Relaxed structures from a DFT study of interstitial Li at the threading screw (c-type) dislocation in GaN (P63mc)

They can include metastable forms and reference structures, such as a clean host or a free molecule. Learned potentials proposed many of the starting structures, and made any amorphous part.

The defect in the dipole's cell (Ga336LiN336, charge -1), relaxed in r2SCAN:
673
Lattice="17.5781 -19.2567 2.5678 20.6375 19.2567 -2.5087 0 0 10.3674" pbc="T T T"
N 15.386 13.277 -1.426
N 16.966 10.522 -1.348
N 23.31 10.565 -1.284
N 24.897 13.337 -1.284
N 20.145 10.537 -1.241
N 18.574 13.274 -1.218
N 21.732 13.316 -1.169
N 20.145 16.065 -0.986
N 23.307 16.091 -1.005
Ga 13.744 8.694 -0.922
Ga 26.5 8.756 -0.833
Ga 15.343 11.439 -0.818
Ga 15.335 5.946 -0.651
Ga 16.934 8.696 -0.682
Ga 24.916 11.488 -0.71
Ga 24.904 5.997 -0.612
Ga 20.129 8.709 -0.583
Ga 23.317 8.732 -0.634
Ga 18.542 11.436 -0.628
Ga 21.728 11.467 -0.592
Ga 16.962 14.153 -0.612
Ga 18.53 5.96 -0.49
Ga 21.719 5.977 -0.474
Ga 20.136 14.201 -0.483
Ga 23.323 14.224 -0.513
N 4.271 3.245 -0.269
Ga 16.942 3.211 -0.309
Ga 23.302 3.246 -0.283
Ga 18.541 16.935 -0.302
Ga 21.717 16.96 -0.253
Ga 20.127 3.224 -0.244
Ga 12.198 0.459 0.027
Ga 15.381 0.464 0.005
Ga 18.562 0.468 0.026
Ga 21.733 0.481 0.047
Ga 24.884 0.514 0.036
N 32.946 3.276 -0.034
N 7.506 3.232 0.051
N 9.268 0.389 0.235
Ga 2.656 2.289 0.207
Ga 17.005 -2.286 0.337
Ga 5.84 2.286 0.342
Ga 34.546 2.267 0.296
Ga 23.38 -2.261 0.402
Ga 13.825 -2.286 0.492
Ga 31.396 2.216 0.487
N 9.054 5.951 0.498
N 31.234 5.968 0.54
Ga 26.561 -2.229 0.618
N 10.616 8.701 0.689
Ga 24.978 -5.014 0.784
N 8.951 -3.145 0.784
N 10.741 3.214 0.808
N 29.682 3.172 0.797
Ga 32.897 5.047 0.825
N 29.657 8.731 0.787
N 7.431 -5.919 0.936
Ga 12.245 -5.025 0.921
Ga 10.637 -2.246 0.946
Ga 9.055 2.384 0.871
Ga 7.397 5.032 0.866
N 12.218 5.943 0.972
N 28.066 5.964 1.041
N 13.787 8.692 1.034
Ga 26.562 -7.788 1.073
N 31.391 -3.203 1.081
Ga 8.983 7.779 1.145
N 26.477 8.737 1.119
N 15.388 11.427 1.135
Ga 10.65 -7.768 1.164
Ga 28.139 -5.021 1.17
N 24.895 11.5 1.243
N 5.821 -3.164 1.316
N 15.363 5.917 1.306
N 24.896 5.955 1.344
N 16.957 8.679 1.272
N 23.306 8.721 1.32
N 18.557 11.443 1.325
N 16.995 14.178 1.341
Ga 29.735 -7.797 1.431
Ga 9.065 -4.984 1.377
N 34.59 -3.261 1.441
N 13.794 3.134 1.446
Ga 10.58 5.023 1.39
Ga 29.714 4.982 1.433
N 20.133 8.698 1.37
N 21.724 11.476 1.361
N 23.312 14.253 1.441
Ga 7.475 -7.764 1.526
Ga 29.701 -2.292 1.475
N 26.53 3.171 1.45
N 18.541 5.929 1.464
N 21.719 5.945 1.48
Ga 12.158 7.785 1.533
N 20.145 14.226 1.471
Ga 31.329 -5.058 1.644
N 33.085 -0.586 1.649
N 16.962 3.163 1.647
Ga 28.109 7.807 1.613
Ga 13.751 10.533 1.633
N 7.171 -0.375 1.66
N 28.254 0.39 1.724
N 20.142 3.178 1.71
N 23.327 3.185 1.67
Ga 26.518 10.571 1.749
N 18.564 16.976 1.654
N 21.725 16.999 1.701
Ga 5.878 -5.029 1.793
N 1.056 -0.418 1.818
N 4.182 -0.393 1.791
N 36.127 -0.441 1.848
Ga 15.339 7.78 1.84
Ga 15.369 13.249 1.807
Ga 7.403 -2.255 1.891
Ga 13.744 5.025 1.873
Ga 26.525 5.052 1.916
Ga 24.923 7.811 1.898
Ga 16.947 10.521 1.883
Ga 23.33 10.56 1.946
Ga 24.929 13.321 1.945
N 29.506 -0.365 1.999
N 12.25 0.286 1.983
N 15.409 0.392 1.961
N 18.583 0.416 1.981
N 21.77 0.425 2.003
N 24.976 0.417 1.998
Ga 28.218 2.325 2
Ga 18.537 7.787 2.008
Ga 21.731 7.802 2.03
Ga 20.141 10.537 1.992
Ga 18.555 13.266 2.019
Ga 32.975 -2.421 2.064
Ga 12.226 2.216 2.06
Ga 16.94 5.039 2.111
Ga 23.329 5.06 2.139
Ga 21.737 13.299 2.062
N 15.47 -16.008 2.232
N 18.651 -16.013 2.214
Ga 4.258 -2.28 2.179
Ga 31.464 0.187 2.237
N 2.66 2.35 2.163
N 34.664 2.303 2.236
Ga 20.135 5.05 2.192
Ga 20.137 16.037 2.245
Ga 23.327 16.058 2.224
N 17.013 -2.339 2.291
N 20.204 -2.326 2.278
Ga 8.811 0.342 2.306
N 31.801 2.037 2.336
Ga 15.373 2.285 2.33
Ga 24.952 2.318 2.345
N 5.824 2.379 2.292
N 13.836 -2.364 2.444
N 23.407 -2.319 2.36
Ga 18.554 2.298 2.419
Ga 21.745 2.309 2.434
N 17.021 -13.279 2.48
N 20.226 -13.278 2.494
N 18.612 -5.07 2.493
N 21.809 -5.061 2.541
N 13.817 -13.266 2.629
N 18.615 -10.543 2.599
N 17.012 -7.81 2.634
N 20.213 -7.804 2.618
N 15.417 -5.082 2.594
N 26.643 -2.334 2.596
Ga 34.521 0.408 2.578
Ga 37.686 0.446 2.612
Ga 2.619 0.461 2.565
Ga 5.727 0.474 2.576
N 23.433 -13.287 2.682
N 15.411 -10.544 2.681
N 21.82 -10.542 2.678
N 25.006 -5.048 2.74
Ga 17.002 -0.456 2.715
Ga 20.18 -0.445 2.726
Ga 17.058 -16.97 2.75
N 13.811 -7.817 2.807
N 23.412 -7.798 2.754
Ga 13.844 -0.463 2.763
Ga 23.374 -0.427 2.763
Ga 26.586 -0.416 2.785
N 8.972 2.268 2.827
N 7.427 5.061 2.82
N 32.857 5.08 2.779
N 25.016 -10.552 2.911
N 12.198 -10.538 2.931
N 12.233 -5.093 2.873
N 10.681 -2.424 2.906
Ga 18.62 -14.218 3.036
N 26.595 -7.807 3.029
Ga 18.614 -3.202 2.991
Ga 21.802 -3.188 3.029
Ga 4.225 3.215 2.961
Ga 33.133 3.203 3.021
Ga 15.434 -14.225 3.089
Ga 21.801 -14.218 3.133
N 10.609 -7.772 3.122
N 28.184 -5.087 3.129
Ga 15.442 -3.214 3.078
Ga 10.717 -0.539 3.113
N 9.031 7.768 3.103
Ga 17.022 -11.468 3.226
Ga 20.206 -11.463 3.23
Ga 17.027 -5.962 3.212
Ga 20.208 -5.95 3.188
Ga 25 -3.161 3.195
Ga 15.432 -8.719 3.347
Ga 18.615 -8.711 3.256
Ga 21.798 -8.704 3.321
Ga 23.389 -5.939 3.313
N 9.013 -4.992 3.338
Ga 7.386 3.18 3.265
Ga 13.835 -11.464 3.385
Ga 23.385 -11.467 3.396
N 29.78 -7.808 3.387
Ga 13.853 -5.979 3.395
Ga 12.303 -3.244 3.375
N 29.89 -2.556 3.408
N 10.626 4.97 3.352
N 29.55 5.004 3.411
Ga 24.971 -8.713 3.534
N 7.433 -7.754 3.483
N 12.2 7.752 3.491
Ga 12.237 -8.711 3.589
Ga 26.546 -5.961 3.601
N 31.414 -5.11 3.594
N 28.043 7.822 3.564
N 13.786 10.529 3.589
Ga 10.649 -11.478 3.729
Ga 10.656 -5.937 3.743
Ga 28.164 -3.257 3.699
Ga 8.98 5.928 3.723
N 26.478 10.581 3.702
N 5.848 -4.98 3.751
N 7.435 -2.172 3.85
N 13.789 4.983 3.831
Ga 31.233 5.891 3.754
N 15.369 7.762 3.795
N 16.96 10.534 3.836
N 15.375 13.305 3.76
Ga 9.063 -8.697 3.935
Ga 28.146 -8.715 3.86
N 27.819 2.233 3.943
N 26.423 5.047 3.87
N 24.879 7.812 3.851
Ga 10.57 8.703 3.917
N 20.136 10.55 3.944
N 23.307 10.567 3.899
N 24.894 13.336 3.899
Ga 29.744 -5.972 4.008
Ga 9.082 -3.168 3.99
N 33.025 -2.369 4.015
Ga 29.679 -0.743 3.993
N 12.238 2.173 4.004
Ga 10.564 3.137 4
N 18.543 7.779 3.961
N 21.713 7.797 3.981
Ga 29.694 8.714 4.012
N 18.549 13.309 3.972
N 21.723 13.325 4.016
N 4.263 -2.233 4.135
N 16.954 5.01 4.065
N 20.121 5.027 4.144
N 23.279 5.042 4.09
Ga 7.479 -5.931 4.164
N 31.395 0.054 4.192
Ga 31.216 1.949 4.196
Ga 12.149 5.933 4.199
N 20.121 16.085 4.201
N 23.297 16.096 4.179
Ga 31.381 -3.309 4.335
N 15.371 2.243 4.283
N 24.796 2.27 4.289
Ga 28.061 6.004 4.256
Ga 13.744 8.702 4.262
Ga 26.5 8.748 4.345
N 18.537 2.261 4.372
N 21.688 2.27 4.384
Ga 29.367 3.282 4.421
Ga 15.34 11.459 4.364
Ga 5.9 -3.177 4.542
N 2.657 0.502 4.518
N 5.857 0.536 4.508
N 34.505 0.456 4.538
Ga 15.334 5.95 4.532
Ga 16.931 8.705 4.501
Ga 23.314 8.734 4.55
Ga 24.916 11.486 4.471
N 37.689 0.489 4.568
Ga 24.891 5.998 4.577
Ga 20.124 8.718 4.6
Ga 18.531 11.459 4.555
Ga 21.724 11.474 4.592
Ga 16.932 14.214 4.571
N 17.095 -16.924 4.706
Ga 34.553 -3.275 4.688
N 13.773 -0.513 4.718
N 16.97 -0.495 4.67
N 20.148 -0.486 4.679
N 23.303 -0.482 4.715
N 26.394 -0.487 4.748
Ga 13.734 3.198 4.668
Ga 26.397 3.255 4.696
Ga 18.525 5.965 4.693
Ga 21.711 5.981 4.71
Ga 20.125 14.216 4.701
Ga 23.319 14.227 4.67
N 18.595 -3.229 4.946
Ga 7.509 -0.407 4.9
N 4.263 3.243 4.917
Ga 16.937 3.212 4.873
Ga 20.115 3.224 4.937
Ga 23.274 3.243 4.898
Ga 18.515 16.968 4.885
Ga 21.705 16.968 4.931
N 15.426 -14.177 5.049
N 18.622 -14.169 4.991
N 15.39 -3.237 5.034
N 21.799 -3.224 4.985
Ga 32.94 -0.584 4.963
Ga 1.064 -0.462 5.048
Ga 4.264 -0.45 5.026
Ga 28.019 0.511 4.977
N 32.804 3.146 5.013
N 21.812 -14.163 5.087
N 20.21 -5.963 5.142
Ga 36.095 -0.481 5.072
N 10.466 -0.409 5.091
N 17.011 -11.435 5.18
N 20.214 -11.433 5.184
N 18.611 -8.701 5.209
N 17.004 -5.969 5.166
N 25.009 -3.218 5.157
Ga 12.196 0.459 5.211
Ga 15.379 0.464 5.188
Ga 18.558 0.468 5.209
Ga 21.727 0.481 5.23
Ga 24.872 0.513 5.222
N 7.502 3.231 5.236
N 13.805 -11.441 5.342
N 23.413 -11.446 5.35
N 15.404 -8.705 5.301
N 21.816 -8.701 5.275
N 23.417 -5.962 5.27
N 12.166 -3.21 5.338
N 13.794 -5.97 5.352
N 9.265 0.387 5.419
Ga 2.645 2.288 5.393
Ga 15.533 -16.063 5.489
Ga 18.651 -16.048 5.45
N 12.193 -8.714 5.546
N 25.015 -8.716 5.491
Ga 17.003 -2.288 5.52
Ga 20.19 -2.281 5.506
Ga 5.835 2.286 5.527
Ga 34.431 2.257 5.477
N 26.616 -5.955 5.56
Ga 23.377 -2.264 5.584
Ga 17.024 -13.298 5.708
Ga 20.204 -13.291 5.724
N 10.593 -11.495 5.688
N 10.591 -5.938 5.703
Ga 18.609 -5.037 5.724
N 28.241 -3.158 5.66
Ga 13.823 -2.287 5.676
N 31.173 5.945 5.721
N 9.052 5.951 5.682
Ga 18.61 -10.543 5.83
N 28.195 -8.726 5.817
Ga 20.204 -7.786 5.848
Ga 15.423 -5.044 5.825
Ga 21.796 -5.028 5.77
Ga 26.555 -2.227 5.806
Ga 13.837 -13.304 5.861
Ga 23.382 -13.299 5.909
Ga 15.423 -10.55 5.912
Ga 21.796 -10.54 5.907
N 9.017 -8.702 5.891
Ga 17.017 -7.794 5.865
N 10.616 8.704 5.873
Ga 13.828 -7.801 6.036
Ga 23.39 -7.782 5.983
N 29.788 -5.95 5.966
Ga 24.978 -5.013 5.969
N 8.949 -3.148 5.968
N 10.737 3.214 5.991
Ga 7.395 5.032 6.049
Ga 32.848 4.987 5.983
N 29.646 8.744 5.969
Ga 24.979 -10.55 6.139
N 7.431 -5.924 6.12
Ga 12.243 -5.028 6.105
Ga 10.635 -2.247 6.13
Ga 9.051 2.382 6.054
Ga 12.226 -10.566 6.156
N 12.215 5.944 6.155
N 27.944 6.098 6.206
N 13.785 8.695 6.217
Ga 10.649 -7.776 6.347
Ga 26.567 -7.779 6.258
N 31.364 -3.144 6.274
Li 31.006 3.025 6.335
N 29.172 3.453 6.267
Ga 8.983 7.78 6.328
N 26.436 8.787 6.298
N 15.385 11.436 6.317
Ga 28.152 -4.988 6.356
N 24.88 11.519 6.425
N 5.818 -3.164 6.5
N 15.359 5.919 6.489
N 24.852 5.979 6.53
N 16.953 8.684 6.455
N 23.289 8.733 6.503
N 18.55 11.452 6.506
N 21.716 11.483 6.544
N 16.986 14.201 6.52
Ga 29.737 -7.782 6.614
Ga 9.064 -4.987 6.561
N 34.522 -3.166 6.643
N 13.79 3.135 6.629
N 26.327 3.195 6.644
Ga 10.578 5.023 6.573
N 18.532 5.933 6.647
N 20.124 8.704 6.553
N 23.307 14.26 6.624
Ga 7.475 -7.77 6.709
Ga 29.737 -2.15 6.691
Ga 29.554 5.192 6.711
N 21.699 5.954 6.663
Ga 12.157 7.787 6.716
N 20.142 14.233 6.653
Ga 31.323 -5.016 6.825
N 7.165 -0.376 6.843
N 16.953 3.164 6.83
Ga 28.062 7.89 6.806
Ga 13.751 10.537 6.816
N 18.568 16.992 6.837
N 32.827 -0.318 6.943
N 28.208 0.411 6.935
N 20.116 3.181 6.892
N 23.257 3.192 6.854
Ga 26.501 10.602 6.935
N 21.727 17.003 6.884
Ga 5.876 -5.03 6.977
N 1.03 -0.407 7.003
N 4.171 -0.391 6.975
N 36.067 -0.401 7.031
Ga 15.337 7.782 7.023
Ga 15.367 13.256 6.989
Ga 7.4 -2.256 7.075
N 15.406 0.392 7.144
Ga 13.742 5.026 7.057
Ga 26.478 5.076 7.088
Ga 24.904 7.829 7.083
Ga 16.944 10.525 7.066
Ga 23.322 10.569 7.13
Ga 24.923 13.332 7.129
Ga 32.893 -2.259 7.246
N 29.542 -0.204 7.223
N 12.247 0.286 7.166
N 18.576 0.416 7.165
N 21.757 0.424 7.188
N 24.952 0.419 7.188
Ga 12.224 2.216 7.243
Ga 27.98 2.355 7.202
Ga 18.532 7.79 7.191
Ga 21.721 7.808 7.213
Ga 20.135 10.543 7.174
Ga 18.55 13.274 7.197
Ga 21.733 13.304 7.245
N 2.632 2.352 7.347
Ga 16.935 5.04 7.295
Ga 23.304 5.066 7.32
N 15.42 -16.038 7.444
N 18.63 -16.021 7.405
Ga 4.252 -2.279 7.363
N 34.427 2.389 7.445
Ga 20.123 5.052 7.375
Ga 20.139 16.041 7.428
Ga 23.327 16.061 7.407
N 17.011 -2.34 7.475
N 20.201 -2.329 7.462
N 23.403 -2.325 7.543
Ga 8.807 0.34 7.49
Ga 15.368 2.285 7.514
Ga 24.854 2.32 7.548
N 5.813 2.378 7.475
N 13.835 -2.364 7.627
Ga 18.54 2.297 7.604
Ga 21.707 2.308 7.621
N 17.004 -13.289 7.663
N 20.219 -13.281 7.679
N 18.61 -5.074 7.677
N 21.808 -5.064 7.725
Ga 2.605 0.463 7.749
N 13.776 -13.303 7.817
N 18.609 -10.549 7.783
N 17.008 -7.816 7.818
N 20.211 -7.807 7.802
N 15.416 -5.084 7.778
N 26.637 -2.336 7.786
Ga 5.721 0.473 7.759
Ga 34.468 0.479 7.76
Ga 37.655 0.457 7.801
Ga 31.311 0.72 7.752
Ga 17.03 -16.98 7.945
N 23.43 -13.287 7.866
N 15.398 -10.558 7.866
N 21.817 -10.544 7.862
N 23.412 -7.799 7.938
N 25.006 -5.049 7.924
Ga 13.841 -0.463 7.946
Ga 16.998 -0.457 7.899
Ga 20.172 -0.449 7.91
Ga 23.36 -0.436 7.946
N 13.808 -7.821 7.99
Ga 26.572 -0.422 7.966
N 8.966 2.266 8.009
N 7.424 5.059 8.003
N 32.844 5.129 7.956
N 12.188 -10.545 8.112
N 25.016 -10.55 8.095
N 12.233 -5.093 8.057
N 10.682 -2.424 8.09
N 31.147 2.565 8.116
Ga 4.21 3.213 8.143
Ga 18.61 -14.221 8.219
N 26.599 -7.799 8.213
Ga 18.612 -3.205 8.175
Ga 21.798 -3.191 8.213
Ga 15.414 -14.238 8.272
Ga 21.797 -14.219 8.317
N 10.61 -7.769 8.304
N 28.199 -5.062 8.312
Ga 15.441 -3.215 8.262
Ga 10.716 -0.538 8.296
N 9.029 7.764 8.286
Ga 17.014 -11.476 8.411
Ga 20.202 -11.465 8.414
Ga 18.613 -8.715 8.44
Ga 17.025 -5.966 8.395
Ga 20.207 -5.953 8.372
Ga 24.998 -3.164 8.382
Ga 7.381 3.179 8.447
Ga 32.881 3.258 8.402
Ga 15.427 -8.727 8.53
Ga 21.797 -8.706 8.505
Ga 23.39 -5.941 8.497
N 9.014 -4.99 8.521
N 10.625 4.968 8.535
Ga 13.818 -11.482 8.571
Ga 23.384 -11.466 8.579
N 29.781 -7.8 8.57
Ga 13.852 -5.981 8.578
Ga 12.303 -3.244 8.559
N 29.919 -2.453 8.633
N 29.592 5.145 8.644
Ga 24.973 -8.71 8.717
N 7.43 -7.746 8.667
N 12.199 7.748 8.674
Ga 12.235 -8.714 8.771
Ga 26.557 -5.948 8.78
N 31.412 -5.088 8.774
N 28.042 7.846 8.761
N 13.786 10.519 8.772
Ga 10.64 -11.478 8.9
Ga 10.657 -5.935 8.927
N 5.847 -4.976 8.934
Ga 28.19 -3.224 8.865
Ga 8.978 5.925 8.906
Ga 31.287 5.975 8.946
N 26.477 10.589 8.889
Ga 28.147 -8.712 9.043
N 7.436 -2.171 9.033
N 13.789 4.981 9.014
N 26.446 5.067 9.047
N 15.37 7.757 8.979
N 24.882 7.816 9.037
Ga 9.063 -8.686 9.118
N 27.938 2.297 9.131
N 18.546 7.773 9.145
Ga 10.569 8.697 9.101
Ga 29.747 -5.964 9.191
Ga 9.083 -3.166 9.172
N 33.019 -2.306 9.177
N 12.239 2.172 9.187
Ga 10.563 3.136 9.184
Ga 29.616 3.277 9.177
N 16.957 5.008 9.249
N 21.718 7.791 9.165
Ga 29.697 8.732 9.197
Ga 7.479 -5.925 9.347
N 4.265 -2.231 9.318
Ga 29.76 -0.646 9.271
N 20.127 5.024 9.328
N 23.291 5.042 9.274
Ga 12.149 5.93 9.383
Ga 31.396 -3.294 9.515
N 15.374 2.243 9.467
N 24.852 2.29 9.498
Ga 28.071 6.026 9.464
N 18.545 2.261 9.558
N 21.709 2.274 9.574
Ga 5.901 -3.174 9.725
N 2.667 0.504 9.701
N 5.862 0.537 9.691
N 34.56 0.504 9.704
N 31.384 0.373 9.763
N 37.709 0.496 9.753
N 17.019 -16.912 9.898
Ga 34.551 -3.256 9.858
N 13.775 -0.512 9.902
N 16.972 -0.494 9.853
N 20.152 -0.484 9.863
N 23.311 -0.478 9.899
N 26.41 -0.476 9.924
Ga 13.736 3.197 9.852
Ga 26.479 3.274 9.867
N 18.597 -3.228 10.13
Ga 32.988 -0.556 10.092
Ga 7.514 -0.405 10.083
Ga 28.021 0.546 10.135
N 15.411 -14.162 10.226
N 18.611 -14.169 10.173
N 15.392 -3.235 10.218
N 21.801 -3.222 10.169
Ga 1.076 -0.461 10.232
Ga 4.27 -0.449 10.21
N 21.806 -14.165 10.27
N 17.006 -5.967 10.349
N 20.211 -5.963 10.326
N 25.011 -3.216 10.343
Ga 36.116 -0.474 10.26
N 10.468 -0.407 10.274
N 17.01 -11.436 10.364
N 20.212 -11.435 10.367
N 18.611 -8.701 10.393
N 13.807 -11.424 10.523
N 23.411 -11.449 10.533
N 15.407 -8.7 10.483
N 21.815 -8.703 10.459
N 13.796 -5.963 10.535
N 23.416 -5.963 10.454
N 12.168 -3.208 10.522
Ga 15.42 -16.05 10.65
Ga 18.611 -16.047 10.63
N 12.198 -8.696 10.727
N 25.011 -8.721 10.673
N 26.609 -5.968 10.739
Ga 20.192 -2.279 10.69
N 28.225 -3.204 10.822
Ga 17.015 -13.301 10.892
Ga 20.198 -13.294 10.907
N 10.601 -11.44 10.859
N 10.592 -5.932 10.886
Ga 18.61 -5.035 10.907
Ga 13.835 -13.29 11.037
Ga 18.609 -10.544 11.013
N 28.193 -8.733 11
Ga 17.019 -7.791 11.048
Ga 20.205 -7.786 11.032
Ga 15.426 -5.041 11.008
Ga 21.797 -5.027 10.954
Ga 23.379 -13.302 11.092
Ga 15.427 -10.544 11.094
Ga 21.794 -10.541 11.091
N 9.017 -8.687 11.074
N 29.786 -5.968 11.149
Ga 13.833 -7.792 11.22
Ga 23.389 -7.784 11.166
Ga 24.977 -10.554 11.322
Ga 12.238 -10.54 11.339
